Relaxed structures: I4/mcm SrS2(100) on P21/c TaON(111)

2 cells of SrS2(100) on 2 of TaON(111), with [001] along [10-1]; the film is strained by +1.7% and −2.1% in the plane and +0.6% along its normal. The learned potential PET-MAD placed the film on the substrate, for up to three pairs of terminations. DFT then relaxed up to 6 Å on each side of the interface, with the rest of the substrate held and the rest of the film rigid, and the same atoms of each slab alone.

The interface (56 N, 56 O, 48 S, 24 Sr and 56 Ta atoms), relaxed in r2SCAN+rVV10:
240
Lattice="4.0817 6.5724 0 -10.044 6.5724 0 0 0 50.4" pbc="T T F"
O -1.153 1.252 6.776
O -4.134 7.824 6.776
N -7.026 8.486 6.977
N 0.037 8.486 6.977
O -9.031 6.114 7.104
O -1.968 6.114 7.104
N -5.738 5.186 7.198
N 1.325 5.186 7.198
Ta -3.998 6.147 7.726
Ta 3.065 6.147 7.726
Ta -7.304 6.607 7.691
Ta -0.241 6.607 7.691
Ta 1.749 3.251 7.928
Ta -1.232 9.823 7.928
Ta -2.244 2.42 7.954
Ta -5.225 8.993 7.954
O -0.311 3.184 8.341
N -3.519 4.091 8.269
O -3.292 9.756 8.341
N -6.5 10.664 8.269
N -5.484 7.248 8.815
N 1.579 7.248 8.815
O -8.288 7.982 9
O -1.226 7.982 9
O -7.597 5.623 9.437
O -0.534 5.623 9.437
N -3.35 6.269 9.658
N 3.713 6.269 9.658
O -5.471 3.898 9.879
O 1.592 3.898 9.879
N -2.194 2.898 10.049
N -5.176 9.471 10.049
Ta -0.428 3.874 10.417
Ta -3.572 4.359 10.398
Ta -3.41 10.447 10.417
Ta -6.553 10.932 10.398
Ta -8.65 6.983 10.704
Ta -1.587 6.983 10.704
Ta -4.776 7.443 10.708
Ta 2.287 7.443 10.708
N -0.013 1.858 11.051
N -2.994 8.431 11.051
O -6.759 7.419 11.233
O 0.303 7.419 11.233
N -1.863 5.051 11.459
N -4.844 11.623 11.459
O -4.64 5.738 11.716
O 2.423 5.738 11.716
O -4.044 3.359 12.147
O -7.025 9.931 12.147
N 0.247 4.057 12.386
N -2.734 10.629 12.386
O -1.926 1.705 12.652
O -4.907 8.277 12.652
N -8.681 7.259 12.808
N -1.618 7.259 12.808
Ta -0.031 2.146 13.153
Ta -6.886 8.227 13.201
Ta 0.177 8.227 13.201
Ta -3.013 8.719 13.153
Ta -5.075 4.742 13.446
Ta 1.988 4.742 13.446
Ta -1.202 5.234 13.398
Ta -4.183 11.806 13.398
N -6.47 6.202 13.791
N 0.593 6.202 13.791
O -3.181 5.183 13.947
O -6.162 11.756 13.947
N 1.71 2.832 14.213
N -1.272 9.404 14.213
O -1.063 3.529 14.452
O -4.044 10.102 14.452
O -0.46 1.133 14.888
O -3.441 7.705 14.888
N -6.213 8.403 15.127
N 0.85 8.403 15.127
O -8.386 6.051 15.393
O -1.323 6.051 15.393
N -5.097 5.033 15.549
N 1.966 5.033 15.549
Ta -3.302 6.001 15.942
Ta -6.491 6.493 15.894
Ta 0.572 6.493 15.894
Ta -6.283 12.574 15.942
Ta -7.662 9.58 16.139
Ta -0.599 9.58 16.139
Ta -1.491 2.516 16.187
Ta -4.472 9.089 16.187
N -2.885 3.976 16.533
N -5.866 10.548 16.533
O 0.403 2.958 16.688
O -2.578 9.53 16.688
N -4.75 7.178 16.954
N 2.313 7.178 16.954
O -7.523 7.876 17.193
O -0.46 7.876 17.193
O -6.919 5.479 17.629
O 0.143 5.479 17.629
N -2.629 6.177 17.868
N -5.61 12.75 17.868
O -4.802 3.826 18.134
O 2.261 3.826 18.134
N -1.513 2.807 18.29
N -4.494 9.38 18.29
Ta -2.907 4.267 18.635
Ta -5.888 10.839 18.635
Ta 0.282 3.775 18.683
Ta -2.699 10.348 18.683
Ta -1.096 0.782 18.88
Ta -7.951 6.863 18.928
Ta -0.888 6.863 18.928
Ta -4.077 7.354 18.88
N 0.699 1.75 19.274
N -2.282 8.322 19.274
O -6.056 7.304 19.429
O 1.007 7.304 19.429
N -1.166 4.952 19.695
N -4.147 11.525 19.695
O -3.939 5.65 19.934
O 3.124 5.65 19.934
O -3.334 3.278 20.377
O -6.319 9.849 20.383
N 0.958 3.961 20.606
N -2.022 10.534 20.601
O -1.216 1.584 20.865
O -4.206 8.149 20.856
N -7.972 7.157 21.034
N -0.909 7.152 21.032
Ta 0.675 2.038 21.366
Ta -6.206 8.153 21.376
Ta 0.859 8.157 21.37
Ta -2.312 8.609 21.359
Ta -7.569 5.132 21.63
Ta -0.506 5.148 21.625
Ta -4.364 4.649 21.706
Ta 2.696 4.65 21.717
N -5.775 6.096 21.997
N 1.298 6.102 22.004
O -2.472 5.077 22.238
O -5.47 11.674 22.23
N -7.649 9.336 22.474
N -0.597 9.333 22.458
O -0.385 3.4 22.59
O -3.4 9.949 22.561
O 0.301 0.985 23.125
O -2.707 7.539 23.089
N -2.551 1.794 23.235
N -5.545 8.329 23.262
O -7.645 5.832 23.74
O -0.587 5.892 23.749
N -4.405 4.965 23.841
N 2.655 4.971 23.885
Ta -5.773 6.527 24.026
Ta 1.288 6.576 24.028
Ta -0.753 2.463 24.3
Ta -2.639 5.883 24.299
Ta -3.734 8.972 24.287
Ta -5.633 12.459 24.284
Ta -3.979 2.912 24.438
Ta -6.944 9.441 24.46
N -2.118 3.785 24.836
N -5.087 10.367 24.779
O -2.053 9.505 24.947
O 0.945 2.994 25.053
N 2.912 7.217 25.147
N -4.052 7.162 25.191
O -6.8 7.686 25.33
O 0.317 7.822 25.377
S -1.546 6.003 26.657
S -9.526 6.813 26.74
S -4.425 4.043 26.845
S -6.294 10.089 26.965
Sr -0.256 3.413 27.47
Sr 1.557 6.931 27.483
Sr -5.374 7.047 27.47
Sr -3.199 10.111 27.479
S -2.416 7.189 28.141
S -8.118 6.252 28.213
S -3.183 3.189 28.277
S 2.378 4.055 28.436
S -0.734 1.465 29.759
S -5.729 4.79 29.821
S 0.002 5.634 29.837
S -4.908 8.936 29.773
Sr -5.816 11.779 30.539
Sr -2.852 5.22 30.555
Sr -7.854 8.473 30.572
Sr -0.782 8.498 30.57
S -1.925 2.308 31.289
S 1.262 4.835 31.337
S -6.963 5.598 31.33
S -3.704 8.102 31.292
S -4.483 3.972 32.883
S -1.192 6.449 32.876
S -9.505 7.258 32.883
S -6.214 9.735 32.876
Sr -0.326 3.568 33.619
Sr -5.348 6.854 33.619
Sr 1.714 6.851 33.629
Sr -3.308 10.137 33.629
S -3.225 3.158 34.369
S -8.247 6.444 34.369
S -2.441 7.26 34.371
S -7.462 10.546 34.371
S -0.722 1.52 35.946
S -5.744 4.806 35.946
S 0.069 5.615 35.953
S -4.953 8.902 35.953
Sr -2.838 5.208 36.698
Sr -7.86 8.494 36.698
Sr -0.796 8.497 36.689
Sr -5.818 11.783 36.689
S -1.97 2.331 37.44
S 1.327 4.801 37.438
S -6.992 5.617 37.44
S -3.695 8.087 37.438
S -4.497 3.993 38.985
S -1.17 6.431 38.977
S -9.519 7.279 38.985
S -6.192 9.717 38.977
Sr -0.324 3.566 39.782
Sr 1.717 6.849 39.792
Sr -5.346 6.853 39.782
Sr -3.305 10.135 39.792
S -3.269 3.184 40.498
S -8.291 6.47 40.498
S -2.391 7.232 40.5
S -7.413 10.518 40.5
S -0.8 1.567 42.182
S -5.822 4.854 42.182
S 0.156 5.565 42.188
S -4.866 8.851 42.188
Sr -2.832 5.206 42.735
Sr -7.854 8.492 42.735
Sr -0.791 8.495 42.726
Sr -5.813 11.782 42.726
S -2.065 2.417 43.646
S 1.427 4.709 43.641
S -7.087 5.704 43.646
S -3.595 7.996 43.641

The strained slab of I4/mcm SrS2(100) alone (48 S and 24 Sr atoms), relaxed in r2SCAN+rVV10:
72
Lattice="4.0817 6.5724 0 -10.044 6.5724 0 0 0 30.24" pbc="T T F"
S 0.422 0.811 6.646
S -4.6 4.098 6.647
S -1.093 6.377 6.646
S -6.116 9.663 6.646
Sr -0.336 3.594 7.56
Sr -5.357 6.88 7.56
Sr 1.705 6.881 7.562
Sr -3.317 10.167 7.562
S -3.319 3.23 8.098
S -8.341 6.516 8.098
S -2.374 7.245 8.098
S -7.396 10.531 8.098
S -0.779 1.573 9.777
S -5.802 4.859 9.777
S 0.107 5.616 9.778
S -4.915 8.902 9.777
Sr -2.848 5.237 10.487
Sr -7.87 8.524 10.487
Sr -0.806 8.524 10.482
Sr -5.828 11.811 10.482
S -1.996 2.375 11.3
S 1.325 4.813 11.298
S -7.018 5.661 11.3
S -3.697 8.1 11.298
S -4.495 4 12.844
S -1.204 6.477 12.837
S -9.517 7.287 12.844
S -6.226 9.764 12.837
Sr -0.337 3.596 13.58
Sr -5.359 6.882 13.58
Sr 1.702 6.879 13.589
Sr -3.32 10.166 13.589
S -3.237 3.186 14.329
S -8.259 6.472 14.329
S -2.452 7.288 14.332
S -7.474 10.575 14.332
S -0.733 1.548 15.906
S -5.755 4.834 15.906
S 0.057 5.644 15.913
S -4.965 8.93 15.913
Sr -0.808 8.525 16.649
Sr -5.83 11.811 16.649
Sr -2.85 5.236 16.659
Sr -7.872 8.523 16.659
S -1.982 2.359 17.401
S 1.315 4.829 17.399
S -7.004 5.645 17.401
S -3.707 8.115 17.399
S -4.509 4.021 18.945
S -1.181 6.459 18.938
S -9.531 7.307 18.945
S -6.204 9.746 18.938
Sr -0.336 3.595 19.743
Sr -5.358 6.881 19.743
Sr 1.705 6.877 19.753
Sr -3.317 10.164 19.753
S -3.281 3.212 20.458
S -8.303 6.498 20.458
S -2.403 7.26 20.46
S -7.425 10.546 20.46
S -0.811 1.596 22.142
S -5.833 4.882 22.142
S 0.144 5.593 22.148
S -4.878 8.88 22.148
Sr -2.844 5.234 22.695
Sr -7.866 8.52 22.695
Sr -0.803 8.524 22.687
Sr -5.825 11.81 22.687
S -2.077 2.446 23.606
S 1.415 4.738 23.601
S -7.099 5.732 23.606
S -3.607 8.024 23.601
